Relaxed structures from a DFT study of interstitial H near the interface of amorphous Al2O3 on amorphous InGaZn4O7

They can include metastable forms and reference structures, such as a clean host or a free molecule. Learned potentials proposed many of the starting structures, and made any amorphous part.

A periodic cell (Al52Ga11HIn11O155Zn44, charge -1), relaxed in r2SCAN:
274
Lattice="11 0 0 0 11 0 0 0 25.5228" pbc="T T T"
O 2.182 0.312 0.049
Al 3.626 1.343 0.081
Zn 3.575 4.402 0.06
Zn 0.535 1.299 0.189
O 5.541 3.937 0.186
O 8.542 7.722 0.184
Al 10.664 4.559 0.366
Zn 2.239 6.948 0.415
Zn 5.085 8.644 0.413
Ga 6.672 0.503 0.534
Zn 10.5 7.887 0.465
O 7.031 9.735 0.611
In 7.531 5.8 0.652
O 3.208 8.823 0.84
Zn 8.628 2.319 1.462
O 2.988 5.582 1.476
O 6.01 7.187 1.453
O 3.962 1.885 1.735
O 10.426 1.551 1.847
O 6.885 1.376 2.148
O 7.756 3.999 2.088
O 0.874 7.588 2.116
In 7.751 8.44 2.132
O 10.834 4.458 2.161
In 5.7 3.198 2.288
Zn 4.455 6.516 2.401
Zn 1.337 5.686 2.599
O 8.73 6.62 2.603
Zn 2.356 8.884 2.667
Zn 10.737 10.885 2.793
O 9.545 9.37 2.95
Ga 3.053 0.95 3.068
O 1.681 10.672 3.066
Zn 0.336 2.763 3.177
O 4.877 4.878 3.342
Zn 10.47 7.676 3.54
O 3.802 7.899 3.65
In 8.955 4.825 3.653
O 6.954 9.578 3.661
O 2.16 2.427 3.823
O 4.412 10.973 3.823
Zn 6.316 0.611 3.853
O 5.466 2.508 4.401
O 1.951 5.46 4.458
Zn 5.265 8.959 4.455
Ga 8.658 10.025 4.593
O 10.208 3.363 4.719
In 3.43 3.844 4.679
O 10.293 0.17 4.788
Zn 5.734 5.775 4.845
O 0.926 8.371 4.852
O 9.963 6.294 5.07
Zn 2.603 7.292 5.095
Zn 1.025 10.322 5.234
O 7.677 0.444 5.349
O 7.562 5.032 5.274
O 6.361 7.399 5.586
Zn 4.328 0.556 5.694
In 0.386 4.823 5.767
O 8.938 8.644 5.778
Zn 9.454 1.593 5.889
Ga 8.137 6.876 5.918
O 4.649 4.68 6.103
O 2.474 0.258 6.166
In 6.462 3.262 6.165
O 5.073 9.78 6.213
O 1.863 3.59 6.65
In 10.758 7.957 6.613
O 3.284 7.741 6.836
Zn 6.669 10.805 6.908
O 5.433 1.474 7.045
Zn 1.551 1.661 7.006
O 8.224 2.499 7.099
Zn 5.386 8.18 7.262
O 0.609 6.181 7.429
O 0.793 9.535 7.424
Zn 2.859 9.617 7.389
O 10.736 1.502 7.564
O 8.761 6.927 7.733
Zn 4.7 5.126 7.987
O 6.274 4.055 8.196
Zn 2.377 6.808 8.227
O 6.78 9.611 8.417
Zn 9.727 2.889 8.499
Ga 2.004 3.842 8.515
O 5.607 6.771 8.542
Zn 4.25 1.187 8.562
Zn 0.079 10.868 8.625
Zn 7.003 2.34 8.738
Zn 7.313 5.66 8.833
O 2.579 2.12 8.867
Zn 10.274 5.757 8.935
O 3.872 10.304 8.916
O 3.131 5.139 9.12
In 8.388 8.538 9.186
O 8.818 4.508 9.282
O 0.413 4.025 9.385
O 9.548 10.188 9.676
O 5.702 1.41 9.907
O 2.385 7.742 9.853
O 8.569 2.065 9.989
Zn 5.716 10.25 10.064
O 10.441 7.223 10.19
O 1.183 10.989 10.247
O 7.543 7.094 10.424
Zn 5.535 7.308 10.395
In 2.863 9.622 10.689
Ga 8.58 0.425 10.801
In 2.163 1.712 10.97
Ga 8.44 3.746 11.02
Ga 1.073 7.297 11.035
Zn 3.459 5.154 11.222
Ga 5.403 2.539 11.32
O 6.602 3.97 11.283
Zn 0.433 4.426 11.348
O 4.793 8.872 11.254
O 7.227 10.347 11.297
O 3.695 3.224 11.447
Zn 10.792 10.03 11.419
Zn 9.006 6.982 11.731
O 3.503 0.324 11.8
O 9.639 5.021 11.773
O 4.936 6.18 11.929
O 1.698 5.806 12.027
O 1.205 8.84 12.021
O 0.74 2.695 12.127
O 9.771 0.473 12.188
O 9.432 8.68 12.619
O 8.497 2.742 12.673
Zn 6.473 5.358 12.738
O 5.659 1.66 13.025
Zn 4.775 7.875 12.996
Zn 7.74 9.566 12.991
Ga 10.187 2.059 13.114
Al 4.18 0.531 13.388
O 8.021 6.233 13.591
Zn 9.689 5.284 13.746
Zn 0.043 8.616 13.688
Ga 7.131 2.548 13.897
O 3.048 7.516 13.879
Al 1.991 6.087 14.038
Zn 1.594 2.677 14.12
Zn 4.306 3.274 14.077
O 6.4 8.327 14.113
O 2.687 4.418 14.207
O 0.2 6.694 14.195
O 3.23 1.657 14.254
O 6.13 4.115 14.272
O 4.311 9.986 14.332
O 0.233 1.252 14.359
O 10.515 3.718 14.361
O 7.235 10.665 14.553
O 1.352 9.63 14.763
Al 2.94 8.905 14.949
Al 7.595 7.277 14.985
O 8.114 2.074 15.318
Al 5.88 9.788 15.294
Al 0.469 10.979 15.468
Al 8.409 0.378 15.612
O 9.823 10.305 15.674
O 9.085 7.762 15.864
O 4.282 5.642 15.993
O 1.747 5.996 15.962
Al 0.093 6.725 16.035
Al 10.712 3.734 16.099
Al 2.88 4.427 16.129
Al 5.858 4.715 16.066
O 1.453 3.217 16.242
O 4.606 3.2 16.159
O 6.776 6.311 16.186
O 5.317 0.106 16.614
O 10.06 5.375 16.557
O 3.203 8.401 16.605
O 6.395 8.849 16.728
Al 9.747 9.02 16.912
O 0.918 0.498 17.006
O 7.395 4.05 16.968
Al 4.827 1.749 17.148
O 0.338 8.207 17.056
O 8.177 0.588 17.296
O 9.871 2.843 17.308
Al 3.493 6.416 17.444
Al 1.57 1.971 17.539
Al 8.025 2.393 17.49
Al 8.529 5.283 17.556
Al 6.329 7.336 17.75
Al 1.931 8.643 17.843
O 2.958 4.687 17.915
O 3.252 1.524 17.958
Al 5.814 10.064 18.035
O 6.147 2.272 18.238
O 5.052 6.246 18.372
O 7.723 6.547 18.532
O 9.445 9.552 18.597
O 2.447 7.192 18.662
H 7.192 10.202 18.721
O 2.202 10.02 18.875
Al 8.542 0.151 19.027
O 1.077 2.893 18.962
O 5.455 8.592 18.976
O 9.208 4.611 19.131
O 8.712 1.937 19.244
Al 10.153 3.042 19.176
Al 3.268 0.353 19.292
O 4.995 0.069 19.386
Al 2.474 4.139 19.49
Al 5.78 3.07 19.748
O 3.948 3.114 20.122
O 6.481 4.665 20.137
O 1.122 5.27 20.101
Al 8.191 5.67 20.148
Al 5.193 5.885 20.098
Al 9.957 8.672 20.058
O 0.674 8.38 20.153
O 10.864 0.204 20.437
Al 1.968 6.947 20.362
O 9.187 7.172 20.422
Al 1.259 10.069 20.527
Al 4.885 8.619 20.625
O 3.556 5.595 20.669
O 7.772 10.853 20.678
Al 6.076 0.293 20.854
O 2.533 0.358 20.887
O 10.534 3.025 21.005
O 3.176 8.379 21.051
O 5.876 2.017 21.174
O 5.799 7.162 21.198
Al 0.572 4.351 21.471
Al 10.763 1.414 21.711
O 9.567 9.233 21.724
O 5.306 9.943 21.712
Al 4.247 2.61 21.868
O 8.455 5.582 22.009
O 2.184 3.736 22.087
O 1.794 6.615 22.184
Al 9.03 7.356 22.179
Al 8.442 10.526 22.301
Al 3.274 5.346 22.531
O 1.078 9.916 22.485
O 9.265 1.156 22.623
Al 2.386 0.281 22.662
O 4.7 4.079 22.83
Al 2.897 8.091 22.812
O 3.981 1.148 22.861
O 1.088 1.563 23.01
O 10.798 4.793 23.02
O 7.621 7.961 23.002
O 6.85 0.312 23.116
Al 5.954 7.246 23.086
O 4.179 6.861 23.184
Al 8.96 4.597 23.342
O 10.418 7.475 23.317
O 7.545 3.402 23.393
Al 10.634 9.288 23.426
Al 5.099 10.562 23.444
Al 7.897 1.687 23.592
O 3.309 9.831 23.594
Al 0.798 6.334 23.703
Al 1.653 3.242 23.814
Al 6.033 4.23 23.993
O 8.988 9.938 23.966
O 2.282 5.083 24.128
O 6.531 5.893 24.186
O 5.773 8.855 24.151
O 1.909 7.851 24.297
Al 7.699 8.884 24.572
O 3.03 2.737 24.81
O 0.395 3.144 25.142
O 9.059 4.722 25.139
Al 2.123 9.562 25.074
O 5.054 0.395 25.162
O 0.295 9.536 25.166
O 8.018 1.526 25.321
O 0.328 6.127 25.472

A periodic cell (Al52Ga11HIn11O155Zn44, charge -1), relaxed in r2SCAN:
274
Lattice="11 0 0 0 11 0 0 0 25.5228" pbc="T T T"
O 2.168 0.297 0.031
Al 3.611 1.325 0.071
Zn 3.551 4.37 0.054
Zn 0.534 1.301 0.193
O 5.511 3.878 0.184
O 8.532 7.721 0.195
Al 10.674 4.55 0.366
Zn 2.24 6.952 0.416
Zn 10.495 7.877 0.431
Zn 5.079 8.654 0.383
Ga 6.649 0.497 0.491
O 6.979 9.717 0.597
In 7.533 5.791 0.661
O 3.203 8.823 0.817
O 6 7.18 1.439
Zn 8.615 2.3 1.496
O 2.982 5.57 1.465
O 3.929 1.872 1.727
O 10.427 1.546 1.859
O 6.847 1.354 2.129
O 7.742 3.985 2.101
O 0.87 7.585 2.11
In 7.734 8.436 2.129
O 10.835 4.453 2.163
In 5.681 3.18 2.284
Zn 4.451 6.506 2.389
Zn 1.337 5.683 2.596
O 8.713 6.611 2.609
Zn 2.353 8.883 2.648
Zn 10.725 10.879 2.804
O 9.53 9.365 2.956
Ga 3.038 0.942 3.072
O 1.67 10.663 3.069
Zn 0.332 2.762 3.184
O 4.868 4.869 3.34
Zn 10.462 7.669 3.528
O 3.792 7.892 3.639
In 8.944 4.817 3.659
O 6.942 9.567 3.664
Zn 6.302 0.597 3.843
O 2.152 2.419 3.835
O 4.396 10.965 3.827
O 5.452 2.498 4.404
O 1.944 5.455 4.46
Zn 5.251 8.95 4.455
Ga 8.645 10.015 4.6
O 10.2 3.359 4.726
In 3.424 3.838 4.682
O 10.283 0.16 4.8
Zn 5.729 5.763 4.842
O 0.914 8.366 4.851
O 9.952 6.293 5.073
Zn 2.595 7.292 5.088
Zn 1.02 10.316 5.234
O 7.664 0.44 5.346
O 7.554 5.02 5.283
O 6.35 7.388 5.587
Zn 4.318 0.549 5.697
In 0.378 4.821 5.769
O 8.921 8.641 5.795
Zn 9.444 1.584 5.9
Ga 8.127 6.867 5.923
O 4.643 4.672 6.107
O 2.463 0.253 6.175
In 6.452 3.25 6.173
O 5.066 9.772 6.215
In 10.75 7.951 6.609
O 1.853 3.588 6.659
O 3.272 7.735 6.835
Zn 6.66 10.802 6.91
Zn 1.543 1.659 7.014
O 5.421 1.467 7.052
O 8.212 2.483 7.116
Zn 5.37 8.169 7.261
O 0.597 6.176 7.435
O 0.784 9.525 7.431
Zn 2.848 9.612 7.397
O 10.727 1.5 7.577
O 8.748 6.91 7.74
Zn 4.693 5.125 7.99
O 6.264 4.05 8.205
Zn 2.365 6.806 8.232
O 6.773 9.618 8.428
Zn 9.716 2.884 8.514
Ga 1.997 3.843 8.522
O 5.601 6.77 8.547
Zn 4.245 1.184 8.573
Zn 0.072 10.86 8.628
Zn 6.995 2.341 8.757
Zn 7.307 5.649 8.844
O 2.575 2.122 8.879
Zn 10.262 5.748 8.943
O 3.865 10.301 8.921
O 3.126 5.139 9.129
In 8.375 8.528 9.177
O 8.808 4.496 9.306
O 0.408 4.022 9.397
O 9.539 10.174 9.679
O 5.696 1.406 9.925
O 2.374 7.747 9.854
O 8.562 2.06 10.016
Zn 5.716 10.247 10.077
O 10.438 7.202 10.212
O 1.179 10.986 10.249
O 7.538 7.091 10.429
Zn 5.531 7.302 10.402
In 2.861 9.624 10.695
Ga 8.575 0.41 10.806
In 2.154 1.712 10.976
Ga 1.073 7.296 11.046
Ga 8.428 3.724 11.053
Zn 3.46 5.148 11.233
Ga 5.401 2.524 11.349
O 6.595 3.957 11.305
O 4.788 8.869 11.257
O 7.219 10.35 11.324
Zn 0.426 4.433 11.355
Zn 10.791 10.014 11.415
O 3.695 3.219 11.471
Zn 8.998 6.979 11.736
O 3.494 0.329 11.812
O 9.624 4.995 11.793
O 4.934 6.179 11.944
O 1.7 5.807 12.036
O 1.209 8.839 12.035
O 0.738 2.702 12.139
O 9.784 0.468 12.176
O 9.44 8.676 12.626
O 8.467 2.702 12.736
Zn 6.463 5.341 12.756
Zn 4.778 7.884 13.003
Zn 7.77 9.583 13.015
O 5.646 1.658 13.065
Ga 10.185 2.047 13.108
Al 4.16 0.539 13.405
O 8.008 6.237 13.593
Zn 0.047 8.633 13.706
Zn 9.681 5.296 13.755
O 3.052 7.53 13.895
Ga 7.118 2.519 13.977
Al 1.994 6.102 14.045
Zn 1.583 2.694 14.13
Zn 4.298 3.282 14.085
O 6.398 8.341 14.13
O 2.69 4.437 14.218
O 0.198 6.698 14.194
O 3.212 1.663 14.276
O 6.138 4.113 14.306
O 4.315 9.99 14.328
O 0.224 1.256 14.363
O 10.475 3.711 14.364
O 7.274 10.671 14.582
O 1.362 9.649 14.789
Al 7.588 7.277 14.987
Al 2.949 8.922 14.961
Al 5.891 9.807 15.286
O 7.996 2.033 15.477
Al 0.453 10.989 15.482
Al 8.416 0.342 15.714
O 9.828 10.266 15.659
O 9.07 7.756 15.866
O 4.289 5.669 16.023
O 1.753 6.027 15.971
Al 0.087 6.729 16.03
Al 10.688 3.753 16.094
Al 2.889 4.452 16.145
Al 5.862 4.736 16.089
O 4.567 3.232 16.161
O 1.432 3.273 16.233
O 6.766 6.342 16.207
O 5.308 0.134 16.564
O 10.049 5.387 16.55
O 3.213 8.45 16.63
O 6.426 8.914 16.755
Al 9.717 9.007 16.928
O 0.818 0.574 17.019
O 7.379 4.067 17.018
Al 4.771 1.753 17.11
O 0.314 8.201 17.051
O 9.871 2.87 17.319
O 8.37 0.53 17.425
Al 1.512 2.038 17.52
Al 8.017 2.359 17.501
Al 3.499 6.434 17.471
Al 8.536 5.287 17.575
Al 6.379 7.383 17.785
Al 1.892 8.638 17.822
O 3.181 1.541 17.896
O 2.97 4.707 17.939
Al 5.767 10.111 18.018
O 6.121 2.232 18.18
O 5.043 6.353 18.41
O 7.74 6.547 18.551
O 9.386 9.466 18.627
O 2.432 7.219 18.667
O 1.996 10.04 18.838
H 6.889 10.889 18.827
O 1.07 2.924 18.977
O 5.716 8.646 19.048
O 9.237 4.653 19.142
Al 8.919 0.25 19.21
Al 3.076 0.368 19.226
Al 10.157 3.106 19.18
O 8.693 2.045 19.282
O 4.724 10.935 19.311
Al 2.498 4.164 19.532
Al 5.807 3.041 19.689
O 3.98 3.083 20.102
O 6.477 4.641 20.106
O 1.104 5.3 20.091
Al 5.192 5.87 20.104
Al 9.89 8.575 20.07
Al 8.165 5.631 20.171
O 0.624 8.371 20.189
O 10.63 0.257 20.289
Al 1.941 6.968 20.362
Al 6.157 0.192 20.454
O 9.186 7.082 20.476
Al 1.086 10.107 20.476
O 3.555 5.544 20.648
Al 4.948 8.617 20.622
O 7.881 10.817 20.673
O 2.32 0.429 20.813
O 5.932 1.883 21.029
O 10.524 3.037 21.013
O 3.234 8.348 21.037
O 5.81 7.125 21.214
Al 0.546 4.382 21.462
O 5.424 9.985 21.612
Al 10.738 1.425 21.707
O 9.535 9.183 21.732
Al 4.376 2.514 21.796
O 8.405 5.533 22.042
O 2.142 3.767 22.052
O 1.807 6.61 22.173
Al 9.022 7.301 22.222
Al 8.408 10.496 22.323
O 0.94 10.034 22.405
Al 3.272 5.278 22.506
Al 2.346 0.284 22.596
O 9.28 1.123 22.645
O 3.976 1.09 22.756
O 4.729 3.994 22.789
Al 2.953 8.031 22.797
O 1.076 1.586 22.984
O 10.78 4.803 23.021
O 7.618 7.906 23.042
Al 5.956 7.193 23.098
O 6.889 0.273 23.217
O 4.192 6.777 23.177
O 10.428 7.458 23.328
Al 5.126 10.589 23.335
O 7.546 3.355 23.419
Al 8.952 4.56 23.363
Al 10.607 9.28 23.407
O 3.26 9.819 23.505
Al 7.928 1.649 23.631
Al 0.813 6.322 23.699
Al 1.651 3.228 23.78
Al 6.024 4.178 24.002
O 8.981 9.903 23.977
O 2.285 5.055 24.114
O 5.731 8.835 24.098
O 6.517 5.841 24.21
O 1.935 7.833 24.273
Al 7.673 8.873 24.573
O 3.034 2.705 24.762
Al 2.127 9.552 25.035
O 5.03 0.394 25.113
O 0.405 3.139 25.134
O 0.305 9.512 25.127
O 9.061 4.709 25.154
O 8.056 1.498 25.358
O 0.342 6.117 25.47

A periodic cell (Al52Ga11HIn11O155Zn44, charge +1), relaxed in r2SCAN:
274
Lattice="11 0 0 0 11 0 0 0 25.5228" pbc="T T T"
Al 3.611 1.349 0.044
Zn 3.554 4.385 0.051
O 5.507 3.876 0.159
O 8.56 7.74 0.169
Zn 0.55 1.323 0.253
Al 10.684 4.565 0.361
Zn 2.222 6.991 0.428
Zn 5.083 8.62 0.399
Ga 6.626 0.483 0.527
Zn 10.509 7.888 0.461
O 6.991 9.713 0.585
In 7.564 5.796 0.675
O 3.201 8.851 0.799
Zn 8.605 2.283 1.437
O 2.985 5.589 1.437
O 6.006 7.179 1.428
O 3.939 1.867 1.7
O 10.408 1.543 1.853
O 6.858 1.354 2.126
O 7.753 3.966 2.067
O 10.85 4.459 2.15
O 0.877 7.59 2.091
In 7.745 8.434 2.129
In 5.69 3.186 2.282
Zn 4.457 6.503 2.391
Zn 1.355 5.677 2.6
O 8.687 6.576 2.551
Zn 2.366 8.899 2.659
Zn 10.727 10.878 2.824
O 9.542 9.344 2.957
O 1.673 10.679 3.016
Ga 3.047 0.946 3.062
Zn 0.331 2.762 3.184
O 4.865 4.865 3.331
Zn 10.494 7.676 3.543
In 8.945 4.805 3.645
O 3.797 7.895 3.626
O 6.951 9.571 3.655
O 2.161 2.426 3.812
O 4.403 10.971 3.819
Zn 6.311 0.61 3.861
O 5.482 2.5 4.391
O 1.955 5.452 4.457
Zn 5.264 8.944 4.451
Ga 8.646 10.002 4.607
O 10.2 3.353 4.718
In 3.428 3.829 4.688
O 10.284 0.149 4.803
Zn 5.739 5.744 4.839
O 0.934 8.365 4.848
O 9.963 6.29 5.034
Zn 2.613 7.286 5.088
O 7.566 5.008 5.278
Zn 1.003 10.304 5.283
O 7.67 0.427 5.356
O 6.356 7.378 5.571
Zn 4.315 0.53 5.695
In 0.383 4.81 5.759
O 8.929 8.624 5.797
Zn 9.441 1.567 5.915
Ga 8.13 6.851 5.916
O 4.656 4.655 6.106
O 2.464 0.245 6.179
In 6.461 3.233 6.183
O 5.064 9.754 6.214
In 10.758 7.928 6.606
O 1.856 3.575 6.661
O 3.278 7.718 6.84
Zn 6.655 10.789 6.916
O 5.417 1.454 7.042
Zn 1.546 1.649 7.023
O 8.216 2.463 7.14
Zn 5.374 8.144 7.25
O 0.597 6.152 7.435
O 0.786 9.512 7.419
Zn 2.867 9.6 7.395
O 10.731 1.483 7.588
O 8.761 6.878 7.732
Zn 4.698 5.109 7.989
O 6.264 4.027 8.217
Zn 2.37 6.787 8.231
O 6.779 9.601 8.431
Zn 9.723 2.864 8.533
Ga 1.997 3.832 8.522
O 5.613 6.75 8.54
Zn 4.256 1.177 8.571
Zn 0.069 10.837 8.626
Zn 7.011 2.331 8.78
Zn 7.316 5.615 8.848
O 2.592 2.12 8.9
Zn 10.261 5.715 8.943
O 3.874 10.293 8.926
O 3.135 5.118 9.141
In 8.374 8.492 9.156
O 8.809 4.464 9.335
O 0.416 4 9.412
O 9.541 10.133 9.689
O 5.706 1.383 9.931
O 2.365 7.731 9.853
O 8.582 2.033 10.064
Zn 5.717 10.218 10.068
O 10.435 7.15 10.24
O 1.186 10.964 10.243
O 7.542 7.066 10.426
Zn 5.538 7.275 10.395
In 2.864 9.605 10.687
Ga 8.578 0.365 10.814
In 2.16 1.692 10.975
Ga 1.078 7.265 11.046
Ga 8.44 3.672 11.09
Zn 3.478 5.104 11.211
O 6.619 3.892 11.346
O 4.781 8.836 11.251
O 7.192 10.356 11.348
Ga 5.429 2.462 11.38
Zn 0.423 4.39 11.365
Zn 10.809 9.989 11.395
O 3.73 3.183 11.559
Zn 8.991 6.941 11.733
O 3.481 0.306 11.832
O 9.62 4.933 11.827
O 4.947 6.13 11.94
O 1.707 5.769 12.036
O 1.197 8.808 12.045
O 9.789 0.411 12.189
O 0.743 2.657 12.162
O 9.397 8.633 12.66
Zn 6.479 5.295 12.755
O 8.469 2.638 12.873
Zn 4.742 7.829 12.973
Zn 7.746 9.573 13.014
O 5.648 1.608 13.123
Ga 10.197 1.974 13.124
Al 4.129 0.526 13.426
O 8.005 6.209 13.607
Zn 0.017 8.588 13.683
Zn 9.671 5.256 13.773
O 3.014 7.522 13.865
Zn 4.302 3.271 13.993
Al 1.992 6.07 13.985
Ga 7.117 2.42 14.087
Zn 1.585 2.674 14.138
O 6.339 8.298 14.117
O 2.722 4.431 14.214
O 0.208 6.662 14.202
O 3.215 1.66 14.32
O 6.175 4.06 14.326
O 4.234 9.974 14.346
O 0.216 1.237 14.418
O 10.533 3.71 14.385
O 7.218 10.612 14.618
Al 2.869 8.9 14.935
O 1.248 9.603 14.858
Al 7.588 7.295 14.957
Al 5.795 9.732 15.251
Al 0.408 0.002 15.565
O 7.806 1.883 15.742
O 9.054 7.829 15.831
Al 8.156 0.179 15.96
Al 5.893 4.76 16.041
O 4.363 5.705 15.988
O 1.812 6.016 15.965
Al 0.16 6.697 16.024
O 9.75 10.438 15.991
Al 10.75 3.757 16.102
Al 2.959 4.457 16.106
O 4.572 3.246 16.163
O 1.498 3.267 16.261
O 6.88 6.343 16.251
O 5.284 0.141 16.583
O 10.076 5.399 16.562
O 3.192 8.38 16.591
O 6.369 8.895 16.711
O 1.013 0.552 17.047
O 7.376 4.124 16.989
Al 9.731 8.96 16.97
Al 4.841 1.779 17.084
O 0.315 8.159 17.074
O 9.872 2.817 17.248
Al 3.517 6.517 17.376
Al 7.971 2.509 17.497
Al 8.492 5.4 17.491
Al 1.621 2.043 17.554
O 7.734 0.041 17.711
Al 6.424 7.462 17.806
Al 1.901 8.607 17.803
O 3.058 4.753 17.896
Al 6.088 10.242 17.987
O 3.313 1.584 18.084
O 6.157 2.305 18.205
O 5.023 6.552 18.425
O 7.779 6.615 18.582
O 2.413 7.178 18.639
O 9.463 9.443 18.667
O 2.167 9.985 18.82
O 1.1 3.02 18.932
O 8.736 1.934 19.116
Al 10.17 3.096 19.1
O 9.163 4.594 19.057
O 5.989 8.813 19.089
Al 3.327 0.194 19.243
Al 8.915 0.16 19.239
H 3.686 2.446 19.287
O 5.08 0.098 19.356
Al 2.414 4.369 19.442
Al 5.907 3.095 19.725
O 3.928 3.13 19.991
O 6.477 4.704 20.064
O 1.067 5.368 20.106
Al 8.211 5.636 20.143
Al 5.19 5.929 20.066
Al 9.97 8.515 20.064
O 10.654 0.278 20.246
O 0.698 8.422 20.169
Al 1.975 7.035 20.354
Al 1.135 10.156 20.426
O 9.34 6.998 20.475
O 3.566 5.529 20.606
Al 5.047 8.627 20.58
O 7.734 10.818 20.556
O 2.446 0.398 20.769
Al 6.085 0.333 20.92
O 10.515 3.037 20.932
O 3.305 8.33 20.979
O 5.828 2.074 21.137
O 5.849 7.137 21.19
Al 0.57 4.346 21.433
O 9.506 9.197 21.646
Al 10.721 1.439 21.671
O 5.286 9.954 21.686
Al 4.189 2.638 21.88
O 2.233 3.724 22.004
O 8.398 5.529 22.023
O 1.847 6.642 22.148
Al 9.031 7.283 22.202
Al 8.393 10.484 22.229
O 0.921 10.086 22.356
O 9.218 1.129 22.526
Al 3.287 5.338 22.506
Al 2.327 0.308 22.583
O 3.939 1.131 22.754
O 4.724 4.088 22.778
Al 2.983 8.062 22.771
O 1.059 1.631 22.908
O 6.811 0.337 22.963
O 10.811 4.773 22.982
O 7.63 7.927 23.007
Al 5.979 7.203 23.091
O 4.216 6.814 23.154
Al 8.959 4.561 23.35
O 10.446 7.486 23.271
O 7.545 3.366 23.389
Al 10.601 9.307 23.388
Al 5.053 10.536 23.409
O 3.24 9.835 23.489
Al 7.888 1.65 23.567
Al 0.832 6.351 23.679
Al 1.635 3.258 23.78
O 8.943 9.948 23.898
Al 6.035 4.206 24
O 2.273 5.066 24.065
O 5.745 8.852 24.103
O 6.542 5.864 24.205
O 1.95 7.848 24.248
Al 7.694 8.874 24.566
O 3.044 2.732 24.724
Al 2.112 9.563 25.028
O 5.037 0.405 25.081
O 0.412 3.145 25.132
O 9.077 4.711 25.129
O 0.289 9.521 25.091
O 7.998 1.457 25.287
O 0.341 6.132 25.435
O 2.163 0.325 25.48
